Relaxed structures from a DFT study of interstitial Na at the coherent twin boundary on (111) in ZnTe (F-43m)

They can include metastable forms and reference structures, such as a clean host or a free molecule. Learned potentials proposed many of the starting structures, and made any amorphous part.

A guest at one site (NaTe120Zn120, charge +1), relaxed in r2SCAN:
241
Lattice="12.9704 -7.4884 0 0 14.9769 0 0 0 35.3345" pbc="T T T"
Zn 8.669 -0.012 -0.002
Zn 4.325 7.512 -0.002
Zn 12.951 7.477 -0.003
Na 4.325 2.497 0.869
Te 6.487 -3.746 2.636
Te 10.806 -3.742 2.636
Te 4.324 -0.021 2.646
Te 8.654 -0.003 2.636
Te 12.968 0.003 2.635
Te 10.813 3.746 2.635
Te 2.144 3.756 2.646
Te 6.504 3.756 2.646
Te 4.324 7.497 2.636
Te 8.65 7.492 2.635
Te 12.964 7.486 2.636
Te 2.161 11.23 2.636
Zn 8.648 -4.992 3.533
Zn 12.946 -5.007 3.536
Zn 6.513 -1.261 3.537
Zn 10.815 -1.251 3.534
Zn 8.672 2.482 3.535
Zn 10.803 6.238 3.534
Zn 2.164 6.271 3.536
Zn 6.485 6.271 3.536
Zn 0 9.985 3.533
Zn 4.324 9.993 3.534
Zn 2.135 13.716 3.537
Zn 4.324 2.496 3.702
Te 8.647 -4.991 6.169
Te 12.967 -4.989 6.17
Te 6.487 -1.251 6.171
Te 10.809 -1.247 6.17
Te 8.651 2.499 6.17
Te 2.159 6.244 6.171
Te 6.489 6.244 6.17
Te 10.809 6.242 6.17
Te 0.001 9.986 6.169
Te 4.324 9.986 6.17
Te 2.162 13.726 6.171
Te 4.324 2.498 6.268
Zn 8.651 -2.498 7.067
Zn 12.968 -2.493 7.069
Zn 2.131 1.231 7.087
Zn 6.518 1.231 7.087
Zn 10.814 1.248 7.067
Zn 4.324 5.03 7.087
Zn 8.651 4.996 7.069
Zn 12.968 4.99 7.067
Zn 2.162 8.742 7.067
Zn 6.487 8.742 7.067
Zn 10.805 8.737 7.067
Zn 4.325 12.478 7.069
Te 10.808 -6.24 9.713
Te 4.324 -2.495 9.714
Te 8.648 -2.496 9.713
Te 2.157 1.246 9.727
Te 6.491 1.246 9.727
Te 10.81 1.249 9.713
Te 0.001 4.993 9.714
Te 4.324 5 9.727
Te 8.647 4.993 9.715
Te 2.162 8.739 9.713
Te 6.486 8.739 9.713
Te -0.001 12.481 9.713
Zn 8.647 -4.991 10.604
Zn 12.964 -4.99 10.61
Zn 6.487 -1.253 10.61
Zn 10.809 -1.247 10.604
Zn 4.324 2.497 10.606
Zn 8.653 2.499 10.61
Zn 2.157 6.246 10.61
Zn 6.49 6.246 10.61
Zn 10.809 6.242 10.604
Zn 0 9.986 10.604
Zn 4.323 9.985 10.604
Zn 2.16 13.724 10.61
Te 8.648 -4.991 13.242
Te 2.163 -1.249 13.246
Te 6.487 -1.249 13.246
Te 10.809 -1.247 13.242
Te -0.001 2.498 13.246
Te 4.325 2.497 13.243
Te 8.65 2.498 13.246
Te 2.161 6.243 13.246
Te 6.488 6.243 13.246
Te 10.81 6.242 13.242
Te 0.001 9.986 13.242
Te 4.325 9.986 13.242
Zn 6.486 -3.745 14.127
Zn 10.808 -3.742 14.127
Zn 0 0.001 14.126
Zn 4.324 0.001 14.126
Zn 8.648 0.001 14.126
Zn 2.162 3.746 14.126
Zn 6.486 3.746 14.126
Zn 10.811 3.746 14.127
Zn -0.001 7.491 14.127
Zn 4.324 7.49 14.126
Zn 8.649 7.491 14.127
Zn 2.163 11.232 14.127
Te 6.486 -3.744 16.769
Te 10.809 -3.744 16.769
Te 0.001 0 16.769
Te 4.324 0 16.768
Te 8.648 0 16.769
Te 2.162 3.745 16.768
Te 6.486 3.745 16.768
Te 10.81 3.745 16.769
Te 0 7.489 16.769
Te 4.324 7.489 16.769
Te 8.648 7.489 16.769
Te 2.162 11.233 16.769
Zn 10.809 -6.24 17.648
Zn 4.324 -2.496 17.647
Zn 8.647 -2.496 17.648
Zn 2.162 1.249 17.647
Zn 6.486 1.249 17.647
Zn 10.809 1.249 17.648
Zn 0 4.993 17.647
Zn 4.324 4.993 17.648
Zn 8.648 4.993 17.647
Zn 2.162 8.737 17.648
Zn 6.486 8.737 17.648
Zn 0.001 12.481 17.648
Te 10.81 -6.24 20.294
Te 4.325 -2.496 20.293
Te 8.649 -2.496 20.294
Te 2.163 1.248 20.294
Te 6.487 1.248 20.294
Te 10.81 1.248 20.294
Te 0.001 4.993 20.293
Te 4.325 4.993 20.294
Te 8.649 4.993 20.293
Te 2.163 8.737 20.294
Te 6.487 8.737 20.294
Te 0.002 12.481 20.294
Zn 8.648 -4.992 21.17
Zn 2.164 -1.248 21.169
Zn 6.486 -1.248 21.169
Zn 10.81 -1.248 21.17
Zn 0.001 2.497 21.169
Zn 4.325 2.497 21.169
Zn 8.648 2.497 21.169
Zn 2.163 6.241 21.169
Zn 6.487 6.241 21.169
Zn 10.81 6.241 21.17
Zn 0.001 9.985 21.17
Zn 4.325 9.985 21.17
Te 8.648 -4.992 23.819
Te 2.164 -1.248 23.818
Te 6.486 -1.248 23.818
Te 10.81 -1.248 23.819
Te 0.001 2.497 23.818
Te 4.325 2.496 23.819
Te 8.648 2.497 23.818
Te 2.162 6.241 23.818
Te 6.487 6.241 23.818
Te 10.81 6.241 23.819
Te 0.001 9.985 23.819
Te 4.325 9.985 23.819
Zn 6.487 -3.744 24.698
Zn 10.809 -3.744 24.698
Zn 0.002 0.001 24.693
Zn 4.325 0 24.696
Zn 8.647 0.001 24.693
Zn 2.163 3.745 24.696
Zn 6.487 3.745 24.696
Zn 10.81 3.744 24.698
Zn 0.001 7.489 24.698
Zn 4.325 7.488 24.693
Zn 8.648 7.489 24.698
Zn 2.163 11.233 24.698
Te 6.487 -3.745 27.362
Te 10.81 -3.744 27.362
Te 0.004 0.001 27.357
Te 4.325 -0.001 27.36
Te 8.646 0.001 27.357
Te 2.163 3.745 27.36
Te 6.488 3.745 27.36
Te 10.811 3.744 27.362
Te 0.001 7.489 27.362
Te 4.325 7.486 27.356
Te 8.649 7.489 27.362
Te 2.163 11.232 27.362
Zn 8.649 -4.992 28.239
Zn 2.163 -1.248 28.234
Zn 6.488 -1.248 28.234
Zn 10.807 -1.246 28.23
Zn 0.001 2.496 28.233
Zn 4.326 2.496 28.227
Zn 8.649 2.496 28.233
Zn 2.164 6.241 28.234
Zn 6.487 6.241 28.234
Zn 10.814 6.243 28.23
Zn 0.002 9.985 28.239
Zn 4.325 9.98 28.23
Te 8.648 -4.992 30.894
Te 6.489 -1.25 30.89
Te 10.799 -1.242 30.883
Te -0.001 2.496 30.89
Te 4.325 2.496 30.886
Te 8.651 2.496 30.89
Te 2.163 6.243 30.89
Te 6.487 6.243 30.89
Te 10.821 6.247 30.883
Te 0.001 9.985 30.894
Te 4.325 9.972 30.883
Te 2.161 13.727 30.89
Zn 12.963 -2.491 31.73
Zn 2.164 1.249 31.743
Zn 6.486 1.249 31.743
Zn 4.325 4.991 31.744
Zn 8.657 4.998 31.73
Zn 4.325 12.471 31.73
Zn 10.807 -6.239 31.769
Zn 8.649 -2.499 31.769
Zn 10.813 1.249 31.769
Zn 2.161 8.739 31.77
Zn 6.489 8.739 31.77
Zn 0.001 12.478 31.769
Te 10.817 -6.231 34.426
Te 8.637 -2.494 34.425
Te 12.889 -2.448 34.392
Te 2.148 1.239 34.416
Te 6.502 1.24 34.415
Te 10.803 1.258 34.426
Te 4.325 5.01 34.416
Te 8.731 5.04 34.392
Te 2.159 8.726 34.426
Te 6.491 8.726 34.426
Te 4.325 12.385 34.392
Te 0.013 12.483 34.425
Zn 10.777 -3.751 35.33
Zn 4.325 -0.17 35.257
Zn 12.962 0.032 35.33
Zn 10.843 3.737 35.33
Zn 2.015 3.83 35.258
Zn 6.635 3.83 35.258
Zn 8.658 7.521 35.33
Zn 2.14 11.209 35.331
Zn 6.509 11.208 35.33

A guest at one site (NaTe120Zn120, charge +1), relaxed in r2SCAN:
241
Lattice="12.9704 -7.4884 0 0 14.9769 0 0 0 35.3345" pbc="T T T"
Te 6.485 -3.744 2.625
Te 10.81 -3.746 2.623
Te -0.001 0.002 2.623
Te 4.325 0.002 2.624
Te 8.637 0.006 2.613
Te 2.162 3.744 2.619
Te 6.484 3.743 2.624
Te 10.809 3.744 2.624
Te 0.002 7.488 2.624
Te 4.321 7.489 2.623
Te 8.657 7.494 2.613
Te 2.162 11.221 2.613
Zn 8.645 -4.991 3.499
Zn 6.485 -1.25 3.499
Zn 10.8 -1.243 3.46
Zn 0.004 2.499 3.487
Zn 4.319 2.499 3.487
Zn 8.649 2.498 3.499
Zn 12.968 2.497 3.498
Zn 2.162 6.236 3.487
Zn 6.494 6.246 3.461
Zn 10.809 6.238 3.498
Zn 4.326 9.986 3.499
Zn 2.162 13.719 3.461
Te 10.735 -1.205 6.121
Te 6.559 6.283 6.122
Te 2.162 13.644 6.122
Te 8.658 -4.982 6.154
Te 6.471 -1.243 6.154
Te 0 2.496 6.163
Te 4.323 2.497 6.163
Te 8.636 2.506 6.154
Te 12.967 2.482 6.154
Te 2.162 6.24 6.163
Te 10.823 6.245 6.154
Te 4.327 9.97 6.154
Zn 12.836 -2.418 7
Zn 2.162 1.092 7
Zn 4.458 5.071 7.001
Zn 8.616 -2.498 7.055
Zn 6.495 1.243 7.064
Zn 10.795 1.276 7.055
Zn 8.678 4.99 7.055
Zn 12.953 4.967 7.055
Zn 2.162 8.748 7.064
Zn 10.799 8.731 7.064
Zn 6.499 8.765 7.055
Zn 4.341 12.455 7.055
Na 2.162 3.744 8.179
Te 8.631 -2.497 9.708
Te 12.911 -2.461 9.727
Te 2.161 1.179 9.727
Te 6.49 1.246 9.714
Te 10.801 1.262 9.707
Te 4.383 5.027 9.728
Te 8.662 4.992 9.707
Te 12.961 4.979 9.708
Te 2.162 8.742 9.713
Te 10.804 8.734 9.713
Te 6.492 8.751 9.708
Te 4.332 12.468 9.708
Zn 8.651 -4.986 10.618
Zn 12.951 -5.003 10.621
Zn 6.478 -1.248 10.618
Zn 10.724 -1.199 10.642
Zn 4.343 2.485 10.621
Zn 8.643 2.502 10.618
Zn 12.967 2.49 10.618
Zn 10.815 6.241 10.618
Zn 2.161 6.263 10.621
Zn 6.57 6.29 10.642
Zn 4.326 9.979 10.618
Zn 2.162 13.631 10.642
Te 0.002 2.498 13.248
Te 4.322 2.498 13.248
Te 2.162 6.239 13.248
Te 8.646 -4.991 13.25
Te 6.486 -1.248 13.251
Te 10.804 -1.245 13.262
Te 8.648 2.497 13.251
Te 6.49 6.244 13.262
Te 10.809 6.24 13.25
Te 0 9.986 13.25
Te 4.324 9.986 13.251
Te 2.162 13.724 13.262
Zn 6.485 -3.744 14.143
Zn 10.805 -3.747 14.14
Zn 4.328 -0.001 14.14
Zn 8.64 0.004 14.148
Zn 2.162 3.745 14.142
Zn 6.489 3.742 14.14
Zn 10.809 3.745 14.143
Zn 0.001 7.494 14.14
Zn 4.323 7.494 14.14
Zn 8.654 7.493 14.148
Zn 12.966 7.487 14.14
Zn 2.162 11.225 14.148
Te 6.485 -3.744 16.778
Te 10.809 -3.744 16.776
Te 0 0.001 16.776
Te 4.323 0.001 16.777
Te 8.646 0.001 16.782
Te 2.162 3.745 16.777
Te 6.484 3.744 16.777
Te 10.809 3.745 16.778
Te 0.001 7.488 16.777
Te 4.323 7.488 16.777
Te 8.648 7.49 16.782
Te 2.162 11.232 16.782
Zn 10.81 -6.239 17.667
Zn 4.324 -2.495 17.665
Zn 8.647 -2.496 17.665
Zn 2.162 1.248 17.664
Zn 6.484 1.249 17.667
Zn 10.809 1.249 17.665
Zn 0 4.993 17.664
Zn 4.324 4.993 17.664
Zn 8.647 4.992 17.665
Zn 2.162 8.735 17.667
Zn 6.484 8.737 17.665
Zn -0.001 12.482 17.665
Te 10.809 -6.24 20.305
Te 4.324 -2.495 20.304
Te 8.648 -2.496 20.304
Te 2.162 1.249 20.304
Te 6.485 1.249 20.305
Te 10.809 1.248 20.304
Te 0.001 4.993 20.303
Te 4.324 4.993 20.304
Te 8.647 4.992 20.304
Te 2.162 8.737 20.305
Te 6.485 8.737 20.304
Te 0 12.482 20.304
Zn 8.647 -4.992 21.187
Zn 2.162 -1.247 21.187
Zn 6.486 -1.248 21.187
Zn 10.809 -1.248 21.187
Zn 0.001 2.497 21.188
Zn 4.323 2.497 21.188
Zn 8.647 2.496 21.187
Zn 2.162 6.24 21.188
Zn 6.485 6.241 21.187
Zn 10.809 6.241 21.187
Zn 0 9.985 21.187
Zn 4.324 9.985 21.187
Te 8.647 -4.992 23.83
Te 2.162 -1.248 23.83
Te 6.485 -1.248 23.83
Te 10.809 -1.248 23.83
Te 0 2.496 23.83
Te 4.324 2.496 23.83
Te 8.647 2.496 23.83
Te 2.162 6.241 23.83
Te 6.485 6.241 23.83
Te 10.809 6.241 23.83
Te 0 9.985 23.83
Te 4.323 9.985 23.83
Zn 6.485 -3.744 24.715
Zn 10.809 -3.744 24.715
Zn 0 0 24.715
Zn 4.324 0 24.715
Zn 8.647 0 24.715
Zn 2.162 3.744 24.714
Zn 6.485 3.744 24.715
Zn 10.809 3.745 24.715
Zn 0 7.489 24.715
Zn 4.324 7.489 24.715
Zn 8.647 7.489 24.715
Zn 2.162 11.233 24.715
Te 6.486 -3.744 27.371
Te 10.809 -3.744 27.371
Te 0 0 27.371
Te 4.324 0 27.371
Te 8.647 0 27.371
Te 2.162 3.744 27.37
Te 6.486 3.745 27.371
Te 10.809 3.744 27.371
Te 0 7.489 27.371
Te 4.324 7.489 27.371
Te 8.647 7.489 27.371
Te 2.162 11.233 27.371
Zn 8.647 -4.992 28.252
Zn 2.162 -1.248 28.252
Zn 6.486 -1.248 28.252
Zn 10.809 -1.248 28.252
Zn 0.001 2.497 28.251
Zn 4.324 2.497 28.251
Zn 8.648 2.496 28.252
Zn 2.162 6.24 28.251
Zn 6.486 6.241 28.252
Zn 10.809 6.24 28.252
Zn 0 9.985 28.252
Zn 4.324 9.985 28.252
Te 8.646 -4.992 30.9
Te 2.162 -1.248 30.901
Te 6.486 -1.248 30.901
Te 10.809 -1.248 30.901
Te 0.001 2.497 30.899
Te 4.323 2.497 30.899
Te 8.648 2.496 30.901
Te 2.162 6.24 30.899
Te 6.486 6.241 30.901
Te 10.808 6.24 30.9
Te 0 9.985 30.9
Te 4.324 9.985 30.9
Zn 10.81 -6.24 31.77
Zn 4.324 -2.495 31.775
Zn 8.647 -2.497 31.775
Zn 2.162 1.248 31.773
Zn 6.485 1.249 31.77
Zn 10.81 1.248 31.775
Zn 0 4.993 31.772
Zn 4.324 4.993 31.773
Zn 8.647 4.992 31.775
Zn 2.162 8.736 31.77
Zn 6.485 8.737 31.775
Zn 0 12.482 31.775
Te 10.811 -6.239 34.423
Te 4.324 -2.495 34.429
Te 8.647 -2.497 34.429
Te 2.162 1.248 34.427
Te 6.483 1.249 34.424
Te 10.81 1.248 34.429
Te 0 4.993 34.427
Te 4.324 4.993 34.427
Te 8.647 4.992 34.429
Te 2.162 8.734 34.423
Te 6.484 8.737 34.429
Te 0 12.481 34.429
Zn 6.485 -3.744 35.302
Zn 10.81 -3.746 35.298
Zn -0.001 0.001 35.298
Zn 4.324 0.002 35.299
Zn 8.644 0.002 35.292
Zn 2.162 3.744 35.292
Zn 6.484 3.743 35.299
Zn 10.809 3.744 35.301
Zn 0.002 7.488 35.299
Zn 4.322 7.488 35.298
Zn 8.65 7.49 35.292
Zn 2.162 11.229 35.292

A guest at one site (NaTe120Zn120, charge +1), relaxed in r2SCAN:
241
Lattice="12.9704 -7.4884 0 0 14.9769 0 0 0 35.3345" pbc="T T T"
Te 6.486 -3.737 2.624
Te 10.798 -3.733 2.613
Te 0.001 0.003 2.624
Te 4.323 0.005 2.619
Te 8.646 0.003 2.624
Te 2.164 3.75 2.624
Te 6.483 3.75 2.624
Te 10.819 3.756 2.613
Te 0 7.494 2.624
Te 4.323 7.482 2.613
Te 8.647 7.494 2.624
Te 2.16 11.24 2.624
Zn 8.646 -4.989 3.498
Zn 12.962 -4.982 3.46
Zn 2.166 -1.24 3.488
Zn 6.481 -1.24 3.487
Zn 10.81 -1.241 3.498
Zn 4.323 2.496 3.488
Zn 8.655 2.507 3.46
Zn 2.159 6.246 3.498
Zn 6.488 6.246 3.498
Zn 10.807 6.248 3.498
Zn 0.001 9.988 3.498
Zn 4.323 9.98 3.46
Te 12.897 -4.943 6.121
Te 8.72 2.545 6.121
Te 4.323 9.906 6.121
Te 8.633 -4.981 6.154
Te 2.163 -1.241 6.163
Te 6.484 -1.241 6.163
Te 10.797 -1.232 6.154
Te 4.323 2.502 6.164
Te 2.159 6.232 6.154
Te 6.488 6.232 6.154
Te 10.82 6.257 6.154
Te 0.014 9.996 6.154
Zn 2.027 1.333 7.001
Zn 6.62 1.333 7.001
Zn 4.324 12.331 7
Zn 8.656 -2.495 7.063
Zn 12.957 -2.462 7.054
Zn 10.839 1.253 7.054
Zn 4.324 5.01 7.063
Zn 8.661 5.027 7.054
Zn 12.961 4.994 7.063
Zn 2.144 8.717 7.054
Zn 6.503 8.717 7.054
Zn 10.778 8.741 7.054
Na 4.323 0.007 8.181
Te 8.652 -2.492 9.713
Te 12.963 -2.475 9.707
Te 2.102 1.29 9.727
Te 6.544 1.29 9.727
Te 10.824 1.254 9.707
Te 4.323 5.006 9.713
Te 8.654 5.014 9.707
Te 12.965 4.997 9.713
Te 2.153 8.731 9.707
Te 6.494 8.731 9.707
Te 10.793 8.743 9.707
Te 4.323 12.419 9.727
Zn 8.64 -4.985 10.617
Zn 12.885 -4.936 10.642
Zn 6.505 -1.252 10.62
Zn 10.805 -1.235 10.617
Zn 4.323 2.527 10.619
Zn 8.732 2.553 10.642
Zn 2.158 6.242 10.617
Zn 6.489 6.242 10.617
Zn 10.812 6.254 10.617
Zn 4.323 9.893 10.642
Zn 0.007 9.992 10.617
Zn 2.142 13.725 10.62
Te 2.163 -1.241 13.248
Te 6.484 -1.241 13.248
Te 4.324 2.501 13.247
Te 8.647 -4.987 13.25
Te 12.966 -4.983 13.262
Te 10.81 -1.242 13.25
Te 8.652 2.505 13.262
Te 2.161 6.247 13.25
Te 6.486 6.247 13.25
Te 10.808 6.247 13.25
Te 0 9.99 13.25
Te 4.324 9.986 13.262
Zn 12.967 -7.485 14.14
Zn 6.49 -3.74 14.14
Zn 10.802 -3.734 14.148
Zn 4.324 0.006 14.141
Zn 8.651 0.003 14.14
Zn 2.163 3.755 14.14
Zn 6.484 3.755 14.14
Zn 10.815 3.754 14.148
Zn 0 7.495 14.142
Zn 4.324 7.487 14.148
Zn 8.647 7.495 14.142
Zn 2.157 11.237 14.14
Te 6.485 -3.737 16.776
Te 10.807 -3.737 16.782
Te 0.001 0.006 16.776
Te 4.324 0.006 16.776
Te 8.646 0.006 16.776
Te 2.162 3.75 16.776
Te 6.485 3.75 16.776
Te 10.81 3.751 16.782
Te 0 7.494 16.778
Te 4.324 7.493 16.782
Te 8.647 7.494 16.778
Te 2.162 11.24 16.776
Zn 10.809 -6.235 17.665
Zn 4.323 -2.49 17.664
Zn 8.646 -2.489 17.666
Zn 2.162 1.254 17.664
Zn 6.485 1.254 17.664
Zn 10.809 1.253 17.665
Zn 0.001 4.998 17.664
Zn 4.323 4.997 17.666
Zn 8.646 4.998 17.665
Zn 2.161 8.743 17.664
Zn 6.486 8.743 17.664
Zn 0.001 12.488 17.666
Te 10.809 -6.235 20.304
Te 4.323 -2.49 20.303
Te 8.646 -2.49 20.305
Te 2.162 1.254 20.303
Te 6.485 1.254 20.303
Te 10.808 1.253 20.304
Te 0.001 4.998 20.304
Te 4.323 4.997 20.305
Te 8.646 4.998 20.304
Te 2.162 8.743 20.304
Te 6.485 8.743 20.304
Te 0 12.487 20.305
Zn 8.647 -4.987 21.187
Zn 2.162 -1.242 21.187
Zn 6.485 -1.242 21.187
Zn 10.809 -1.243 21.187
Zn 0 2.501 21.187
Zn 4.323 2.501 21.187
Zn 8.647 2.501 21.187
Zn 2.162 6.246 21.187
Zn 6.485 6.246 21.187
Zn 10.808 6.246 21.187
Zn 0 9.99 21.187
Zn 4.323 9.99 21.187
Te 8.647 -4.987 23.83
Te 2.162 -1.243 23.83
Te 6.485 -1.243 23.83
Te 10.809 -1.243 23.83
Te 0 2.501 23.829
Te 4.323 2.501 23.83
Te 8.647 2.501 23.829
Te 2.162 6.246 23.829
Te 6.485 6.246 23.829
Te 10.808 6.245 23.83
Te 0 9.99 23.83
Te 4.323 9.99 23.829
Zn 6.485 -3.739 24.715
Zn 10.809 -3.739 24.715
Zn 0 0.005 24.715
Zn 4.323 0.005 24.714
Zn 8.647 0.005 24.715
Zn 2.161 3.749 24.715
Zn 6.485 3.749 24.715
Zn 10.808 3.749 24.715
Zn 0 7.493 24.715
Zn 4.323 7.494 24.715
Zn 8.647 7.493 24.715
Zn 2.161 11.238 24.715
Te 6.485 -3.74 27.371
Te 10.809 -3.74 27.371
Te 0 0.005 27.371
Te 4.323 0.005 27.37
Te 8.647 0.005 27.371
Te 2.162 3.749 27.371
Te 6.485 3.749 27.371
Te 10.809 3.749 27.371
Te 0 7.493 27.371
Te 4.323 7.493 27.371
Te 8.647 7.493 27.371
Te 2.162 11.237 27.371
Zn 8.647 -4.988 28.252
Zn 2.162 -1.243 28.251
Zn 6.485 -1.243 28.251
Zn 10.809 -1.243 28.252
Zn 0 2.501 28.252
Zn 4.324 2.501 28.251
Zn 8.647 2.501 28.252
Zn 2.162 6.245 28.252
Zn 6.485 6.245 28.252
Zn 10.808 6.245 28.252
Zn 0 9.989 28.252
Zn 4.324 9.989 28.252
Te 8.647 -4.988 30.901
Te 2.162 -1.243 30.899
Te 6.484 -1.243 30.899
Te 10.809 -1.244 30.901
Te 0 2.501 30.901
Te 4.323 2.5 30.899
Te 8.647 2.501 30.901
Te 2.161 6.246 30.901
Te 6.485 6.246 30.901
Te 10.808 6.245 30.901
Te -0.001 9.989 30.901
Te 4.323 9.989 30.901
Zn 10.809 -6.236 31.775
Zn 4.323 -2.492 31.773
Zn 8.646 -2.491 31.77
Zn 2.162 1.253 31.772
Zn 6.485 1.253 31.772
Zn 10.808 1.252 31.775
Zn 0.001 4.997 31.775
Zn 4.323 4.996 31.77
Zn 8.646 4.997 31.775
Zn 2.161 8.742 31.775
Zn 6.486 8.742 31.775
Zn 0.001 12.486 31.77
Te 10.809 -6.236 34.429
Te 4.323 -2.492 34.427
Te 8.645 -2.49 34.423
Te 2.161 1.253 34.427
Te 6.486 1.253 34.427
Te 10.808 1.252 34.429
Te 0.001 4.997 34.429
Te 4.323 4.995 34.423
Te 8.646 4.997 34.429
Te 2.161 8.742 34.429
Te 6.486 8.742 34.429
Te 0.002 12.487 34.423
Zn 6.486 -3.738 35.299
Zn 10.806 -3.738 35.292
Zn 0.001 0.003 35.299
Zn 4.323 0.005 35.292
Zn 8.646 0.003 35.299
Zn 2.164 3.749 35.299
Zn 6.483 3.749 35.299
Zn 10.812 3.751 35.293
Zn 0 7.493 35.301
Zn 4.323 7.49 35.293
Zn 8.647 7.493 35.301
Zn 2.161 11.239 35.299
